Relaxed surfaces of TeO3 (R-3c)

Miller indices refer to the conventional cell with roughly a = 4.9 Å, c = 13.0 Å. A slab's termination, or an adsorbate's site, needn't be the most stable one. Unless it was free, the lattice is the bulk crystal's, which may come from another functional.

A (01-12) slab (18 O and 6 Te atoms), relaxed in r2SCAN+rVV10 with the first 12 atoms held:
24
Lattice="4.9036 0 0 0 5.198 0 0 0 24.9445" pbc="T T F"
O 0.881 1.911 10.692
O 1.571 4.51 10.692
Te 0 0.286 11.193
Te 2.452 2.885 11.193
O 3.332 1.26 11.695
O 4.023 3.859 11.695
O 0.69 0.429 12.974
O 1.761 3.028 12.974
O 4.023 2.197 14.253
O 3.332 4.796 14.253
Te 0 0.572 14.755
Te 2.452 3.171 14.755
O 3.273 4.283 7.127
Te 0.072 0.012 7.619
Te 2.53 2.538 7.653
O 0.782 3.379 7.738
O 1.617 0.912 8.37
O 4.225 0.107 9.394
O 3.171 2.801 9.42
O 0.896 4.151 15.248
O 1.533 1.588 15.372
O 3.209 3.518 16.604
O 4.267 0.418 16.678
O 3.058 4.919 16.813

A (01-15) slab (60 O and 20 Te atoms), relaxed in r2SCAN+rVV10:
80
Lattice="4.9036 0 0 0 16.6251 0 0 0 25.3953" pbc="T T F"
O 0.037 14.592 6.344
O 3.262 1.796 7.264
O 0.256 4.734 7.45
Te 2.521 6.898 7.633
O 0.943 0.454 7.829
O 3.108 8.643 7.819
Te 0.025 15.468 7.87
O 0.728 7.207 7.994
O 4.27 4.166 8.108
O 1.696 12.229 8.232
O 3.235 15.923 8.48
Te 0.059 9.482 8.704
Te 2.545 1.175 8.791
O 4.008 11.082 9.008
O 1.567 2.808 9.069
O 3.164 6.247 9.322
O 0.77 14.659 9.357
O 1.568 9.997 9.842
Te 2.388 11.736 9.832
O 4.086 1.693 9.858
Te 0.055 3.367 10.082
O 3.37 13.436 10.066
O 0.886 5.094 10.184
O 4.242 8.658 10.304
O 1.812 0.466 10.438
O 3.329 4.062 10.82
O 0.889 12.411 10.898
Te 2.472 5.774 11.033
O 1.575 7.457 11.143
Te 4.871 14.039 11.055
O 4.029 15.764 11.236
O 3.148 11.152 11.567
O 0.755 2.801 11.727
O 4.035 6.461 11.879
O 1.56 14.761 11.858
Te 0.01 8.172 12.019
Te 2.47 16.414 12.168
O 0.857 9.83 12.412
O 3.331 1.488 12.492
O 1.774 5.144 12.698
O 4.123 13.456 12.698
O 3.331 8.8 12.903
O 0.857 0.458 12.984
Te 2.47 10.499 13.227
Te 0.01 2.116 13.377
O 4.035 3.826 13.516
O 1.56 12.152 13.538
O 0.755 7.487 13.669
O 3.148 15.761 13.828
O 4.029 11.149 14.16
O 1.575 2.831 14.252
Te 4.871 12.874 14.34
Te 2.472 4.513 14.363
O 0.889 14.502 14.498
O 3.329 6.225 14.575
O 1.812 9.821 14.958
O 4.242 1.629 15.092
O 0.886 5.194 15.211
Te 0.055 6.92 15.313
O 3.37 13.477 15.329
O 4.086 8.595 15.537
O 1.568 0.291 15.553
Te 2.388 15.176 15.563
O 0.77 12.254 16.038
O 3.164 4.041 16.073
O 1.567 7.48 16.326
O 4.008 15.83 16.387
Te 2.545 9.113 16.604
Te 0.059 0.806 16.691
O 3.235 10.99 16.916
O 1.696 14.684 17.164
O 4.27 6.121 17.288
O 0.728 3.08 17.401
Te 0.025 11.445 17.525
O 3.108 1.645 17.576
O 0.943 9.834 17.567
Te 2.521 3.39 17.762
O 0.256 5.554 17.945
O 3.262 8.492 18.131
O 0.037 12.321 19.052

A (01-12) slab (18 O and 6 Te atoms), relaxed in r2SCAN+rVV10 with the first 8 atoms held:
24
Lattice="4.9036 0 0 0 5.198 0 0 0 23.6653" pbc="T T F"
O 4.213 0.715 10.692
O 3.142 3.314 10.692
O 0.881 2.483 11.971
O 1.571 5.082 11.971
Te 0 0.858 12.472
Te 2.452 3.457 12.472
O 3.332 1.832 12.974
O 4.023 4.431 12.974
O 1.248 3.67 7.213
O 1.015 5.028 7.196
O 3.942 2.088 8.311
O 3.384 4.692 8.335
Te 4.897 0.469 8.925
Te 2.392 3.183 8.927
O 1.557 1.514 9.287
O 0.882 4.136 9.683
O 1.668 3.568 14.19
O 0.67 0.999 14.317
O 3.309 0.194 15.45
O 4.158 2.971 15.567
Te 2.477 3.769 15.86
Te 0.027 1.178 16.157
O 1.805 2.191 16.611
O 1.146 4.729 16.759

A (11-20) slab (30 O and 10 Te atoms), relaxed in r2SCAN+rVV10:
40
Lattice="5.198 0 0 0.572 7.123 0 0 0 25.8286" pbc="T T F"
O 1.708 0.682 6.633
O 3.776 2.879 6.633
O 3.028 5.342 7.397
Te 2.532 0.041 8.066
Te 2.952 3.52 8.066
O 1.211 3.988 8.791
O 4.845 6.697 8.791
O 2.742 1.781 8.931
O 3.905 4.11 9.604
O 2.151 6.574 9.604
O 0.143 1.781 9.779
Te 5.176 0.005 10.459
Te 0.308 3.556 10.459
O 0.429 5.342 11.136
O 3.551 0.487 11.328
O 1.933 3.074 11.328
O 0.966 0.499 12.037
O 4.518 3.062 12.037
O 3.028 5.342 12.233
Te 2.599 0 12.914
Te 2.885 3.562 12.914
O 2.742 1.781 13.596
O 1.252 4.061 13.791
O 4.804 6.624 13.791
O 3.837 4.049 14.5
O 2.219 6.636 14.5
O 0.143 1.781 14.693
Te 5.462 3.567 15.369
Te 0.594 7.118 15.369
O 0.429 5.342 16.049
O 3.619 0.549 16.225
O 1.865 3.013 16.225
O 3.028 5.342 16.898
O 0.925 0.426 17.038
O 4.559 3.135 17.038
Te 2.818 3.603 17.763
Te 3.238 7.082 17.763
O 2.742 1.781 18.431
O 1.994 4.244 19.196
O 4.062 6.441 19.196

A (21-31) slab (84 O and 28 Te atoms), relaxed in r2SCAN+rVV10:
112
Lattice="10.396 0 0 -1.7409 10.9622 0 0 0 25.5127" pbc="T T F"
Te 7.846 0.073 7.096
O 7.947 1.83 7.294
O 5.759 4.481 7.304
O -0.324 4.523 7.473
O 2.237 3.997 7.712
O 2.673 0.069 7.916
O 3.364 3.194 7.947
O 7.732 10.353 7.946
O 2.118 10.391 7.983
Te 0.518 6.534 8.112
Te 5.757 6.552 8.107
O 0.371 1.698 8.38
O 5.283 1.709 8.435
O 4.823 10.332 8.406
O -1.072 7.443 8.603
O 4.096 7.419 8.593
O -0.038 10.17 8.683
Te 0.543 3.58 8.848
Te 5.239 3.58 8.882
O 1.604 7.754 9.238
O 6.808 7.76 9.244
Te 0.095 0.076 9.433
Te 5.128 0.077 9.495
O 7.01 3.255 9.648
O 0.635 5.392 9.594
O 5.528 5.418 9.576
O 8.246 5.612 10.038
O 1.855 3.049 10.113
O 8.796 0.62 10.184
O 9.596 3.251 10.201
O 3.064 5.54 10.196
O 3.513 0.714 10.323
Te 3.143 7.469 10.313
Te 8.363 7.509 10.319
O 8.588 9.389 10.428
O 3.341 9.372 10.47
O 4.474 3.266 10.616
O 6.234 0.814 10.851
O 0.916 0.809 10.996
Te 8.07 4.004 11.064
O -0.413 7.24 11.307
O 4.78 7.267 11.308
Te 2.883 4.012 11.36
O 5.984 9.605 11.648
O 0.691 9.62 11.697
Te 7.865 0.536 11.869
O 6.515 4.744 11.925
Te 2.545 0.556 11.966
O 2.182 7.375 11.98
O 7.402 7.384 11.968
O 7.965 2.423 12.133
O 1.277 4.729 12.076
O 2.723 2.412 12.409
O 9.074 4.821 12.525
O 3.864 4.921 12.698
O 4.219 0.196 12.815
Te 0.567 8.036 12.762
Te 5.775 8.043 12.751
O 9.405 0.296 12.987
O 5.36 2.705 13.104
O 6.806 0.387 13.437
O 0.118 2.694 13.38
Te 5.538 4.561 13.547
O -1.06 8.695 13.545
O 4.16 8.704 13.533
O 1.568 0.372 13.588
Te 0.218 4.58 13.643
O 5.651 6.459 13.815
O 0.358 6.473 13.865
Te 5.2 1.104 14.153
O 1.562 8.811 14.205
O 6.755 8.839 14.205
Te 0.013 1.112 14.449
O 7.167 4.308 14.516
O 1.849 4.303 14.662
O 3.609 1.85 14.897
O 3.001 6.707 15.043
O 8.15 6.69 15.084
O 4.57 4.403 15.189
Te 3.199 8.61 15.199
Te 8.375 8.569 15.194
O 8.883 1.866 15.312
O -0.713 4.497 15.329
O 3.278 10.538 15.317
O 6.228 2.067 15.399
O 8.492 10.466 15.475
O 1.073 1.861 15.865
O 0.814 10.66 15.936
O 5.707 10.687 15.918
Te 2.955 5.039 16.018
Te 7.988 5.041 16.08
O -0.466 8.318 16.268
O 4.738 8.325 16.274
Te 2.844 1.536 16.63
Te 7.54 1.537 16.665
O 6.38 5.909 16.83
O 7.414 8.636 16.91
O 2.246 8.66 16.92
O 2.8 3.408 17.077
O 7.712 3.418 17.133
O 1.519 5.747 17.106
Te 0.585 9.527 17.405
Te 5.824 9.544 17.401
O 4.225 5.687 17.529
O 4.719 1.922 17.566
O 5.41 5.048 17.597
O 9.006 5.726 17.567
O 5.846 1.12 17.8
O 8.407 0.594 18.04
O 2.324 0.636 18.209
O 0.136 3.287 18.218
Te 0.237 5.043 18.417

A (02-21) slab (60 O and 20 Te atoms), relaxed in r2SCAN+rVV10:
80
Lattice="4.9036 0 0 0 17.6657 0 0 0 24.872" pbc="T T F"
O 3.398 3.951 6.825
O 0.191 12.287 6.917
Te 0.064 4.811 7.213
O 3.617 11.749 7.293
O 3.266 8.201 7.696
O 4.214 0.984 8.094
Te 2.491 2.201 8.118
O 1.591 10.131 8.086
O 0.831 3.419 8.179
O 1.042 16.25 8.156
Te 0.097 11.147 8.444
O 4.183 5.692 8.717
O 1.346 15.009 8.783
O 0.924 7.705 9.184
Te 2.556 8.732 9.242
O 3.422 16.503 9.338
O 1.671 1.012 9.419
Te 0.11 17.569 9.404
O 3.158 3.2 9.627
O 4.032 10.051 9.57
O 0.7 12.317 9.749
O 1.581 5.324 10.141
Te 0.021 6.433 10.304
O 3.862 14.137 10.286
O 3.389 7.549 10.502
Te 2.399 15.403 10.477
O 1.806 9.7 10.792
O 0.881 16.51 10.802
O 4.222 0.86 10.873
Te 2.464 4.011 11.245
O 0.885 2.945 11.254
O 4.043 5.106 11.352
O 3.321 11.846 11.355
Te 4.851 12.981 11.45
O 1.517 14.021 11.501
O 0.762 7.277 11.86
O 3.149 16.125 12.076
Te 0 1.698 12.436
O 3.305 2.743 12.382
O 4.053 9.46 12.439
Te 2.452 10.531 12.436
O 0.851 11.601 12.433
O 1.599 0.653 12.49
O 1.755 4.936 12.796
O 4.142 13.784 13.012
O 3.387 7.041 13.371
Te 0.052 8.081 13.422
O 1.583 9.215 13.517
O 0.861 15.955 13.52
O 4.019 0.451 13.618
Te 2.44 17.05 13.627
O 0.682 2.535 13.999
O 4.023 4.551 14.07
O 3.098 11.361 14.08
Te 2.505 5.658 14.395
O 1.515 13.513 14.37
O 1.042 6.924 14.586
Te 4.882 14.629 14.568
O 3.323 15.738 14.731
O 4.204 8.745 15.123
O 1.746 0.195 15.245
O 0.871 11.01 15.302
O 3.233 2.383 15.454
Te 4.793 3.492 15.468
O 1.482 4.559 15.534
Te 2.348 12.329 15.63
O 3.98 13.356 15.688
O 3.557 6.052 16.089
O 0.721 15.369 16.155
Te 4.806 9.914 16.428
O 3.862 4.812 16.716
O 4.072 17.642 16.693
Te 2.413 1.195 16.754
O 0.689 2.411 16.778
O 3.313 10.93 16.786
O 1.637 12.861 17.176
O 1.287 9.313 17.579
Te 4.839 16.25 17.659
O 4.713 8.775 17.955
O 1.506 17.11 18.047

A (10-10) slab (48 O and 16 Te atoms), relaxed in r2SCAN+rVV10:
64
Lattice="4.9036 0 0 0 13.078 0 0 0 24.3885" pbc="T T F"
O 1.727 2.768 6.021
O 3.177 9.307 6.021
O 4.048 1.123 7.242
O 4.152 5.591 7.175
O 0.855 7.662 7.242
O 0.752 12.13 7.175
Te 2.528 2.149 7.464
Te 2.376 8.688 7.464
Te 4.837 6.421 8.585
Te 0.067 12.96 8.585
O 1.547 1.211 8.711
O 3.223 3.4 8.658
O 3.357 7.75 8.711
O 1.681 9.939 8.658
O 1.581 5.428 8.771
O 3.322 11.967 8.771
O 4.223 1.073 9.976
O 0.68 7.612 9.976
Te 2.451 4.421 10.14
O 4.02 5.48 10.067
Te 2.453 10.96 10.14
O 0.883 12.019 10.067
O 0.891 3.303 10.169
O 4.013 9.842 10.169
Te 4.901 2.143 11.424
O 3.327 3.236 11.363
Te 0.002 8.682 11.424
O 1.576 9.775 11.363
O 1.584 1.094 11.617
O 1.747 5.47 11.551
O 3.319 7.633 11.617
O 3.156 12.009 11.551
O 4.036 1.086 12.771
O 0.705 3.249 12.837
O 0.867 7.625 12.771
O 4.199 9.788 12.837
Te 2.45 0.037 12.965
O 4.028 5.483 13.025
Te 2.454 6.576 12.965
O 0.876 12.022 13.025
Te 0.001 4.298 14.249
O 1.561 5.416 14.22
Te 4.903 10.837 14.249
O 3.343 11.955 14.22
O 3.335 3.238 14.322
O 1.569 9.777 14.322
O 1.771 1.107 14.412
O 3.132 7.646 14.412
O 0.87 3.29 15.618
O 4.033 9.829 15.618
O 3.998 0.969 15.678
O 4.133 5.319 15.731
O 0.905 7.508 15.678
O 0.771 11.858 15.731
Te 2.519 2.297 15.803
Te 2.385 8.836 15.803
Te 0.076 0.031 16.924
Te 4.828 6.57 16.924
O 1.596 1.056 17.146
O 3.307 7.595 17.146
O 3.204 3.128 17.213
O 1.7 9.667 17.213
O 0.725 5.95 18.367
O 4.178 12.489 18.367

A (11-26) slab (84 O and 28 Te atoms), relaxed in r2SCAN+rVV10:
112
Lattice="7.1459 0 0 0.4161 15.5967 0 0 0 26.5806" pbc="T T F"
O 0.466 4.635 6.633
O 3.967 3.684 7.125
O 3.26 12.535 7.746
O 6.266 12.855 7.829
O 2.086 8.531 8.258
O 4.768 15.133 8.294
Te 0.65 4.832 8.38
Te 4.196 4.846 8.443
O 2.418 5.587 8.353
Te 0.992 12.6 8.461
O 7.072 1.309 8.611
O 4.701 6.703 8.579
O 3.254 9.169 8.625
Te 4.628 13.226 8.704
O 1.364 14.387 8.703
O 6.002 4.34 8.858
O 0.203 6.48 9.274
O 6.198 8.751 9.605
O 2.388 0.877 9.768
O 1.21 3.628 9.756
O 5.005 11.648 9.789
Te 0.495 0.323 9.972
Te 4.394 8.033 9.985
Te 0.927 8.107 9.97
Te 4.102 0.199 10.176
O 3.836 13.956 10.247
O 4.73 2.01 10.31
O 3.778 4.528 10.271
O 1.336 9.957 10.344
O 0.489 12.425 10.286
O 6.303 15.09 10.406
O 2.642 7.38 10.491
O 4.091 9.505 11.22
O 0.24 1.625 11.407
O 5.013 6.898 11.392
O 2.825 11.871 11.375
O 1.548 14.736 11.419
O 6.175 4.059 11.458
Te 0.82 3.401 11.64
Te 4.634 11.279 11.649
Te 4.403 3.384 11.66
Te 1.046 11.255 11.723
O 0.44 7.784 11.787
O 2.609 2.76 11.902
O 1.355 5.242 11.857
O 6.407 10.6 11.902
O 3.817 0.088 12.072
O 5.263 13.013 12.165
O 4 4.814 12.883
O 0.702 12.636 12.979
O 4.982 2.234 13.059
O 2.837 7.277 13.107
O 1.646 10.065 13.076
O 6.596 15.077 13.149
Te 1.046 6.599 13.188
Te 4.616 6.571 13.285
Te 1.246 14.459 13.296
O 6.412 5.952 13.432
Te 4.815 14.431 13.392
O 0.464 3.199 13.521
O 4.215 10.964 13.505
O 3.024 13.753 13.474
O 5.16 8.394 13.602
O 1.446 0.619 13.698
O 0.599 8.016 14.416
O 1.628 5.345 14.509
O 4.09 0.191 14.723
O 2.837 2.673 14.678
O 6.601 10.43 14.679
O 5.422 13.246 14.794
Te 1.042 2.05 14.921
Te 4.626 2.032 14.941
Te 1.228 9.751 14.932
Te 4.816 9.775 14.857
O 6.417 1.374 15.123
O 5.206 3.808 15.173
O 4.314 6.294 15.162
O 3.036 9.159 15.206
O 0.848 14.132 15.189
O 1.771 11.525 15.36
O 3.219 13.65 16.089
O 6.705 5.94 16.175
O 4.525 11.073 16.236
O 1.668 0.906 16.31
O 0.715 3.423 16.271
O 2.026 7.074 16.334
O 5.373 8.605 16.295
Te 1.344 5.234 16.404
Te 4.95 5.11 16.609
Te 4.935 12.922 16.61
Te 1.468 12.996 16.596
O 4.236 1.805 16.824
O 3.057 4.556 16.813
O 0.857 9.382 16.792
O 6.809 12.279 16.976
O 5.658 14.549 17.307
O 6.59 1.093 17.723
O 4.497 6.643 17.877
Te 1.234 7.804 17.877
O 5.52 4.124 17.97
O 2.608 11.861 17.956
O 1.161 14.327 18.001
Te 1.249 0.588 18.138
Te 4.87 8.43 18.12
Te 4.795 0.601 18.201
O 3.444 15.442 18.227
O 1.094 5.897 18.287
O 3.775 12.498 18.322
O 6.742 8.174 18.752
O 2.601 8.494 18.834
O 1.478 1.749 19.455
O 4.979 0.798 19.947
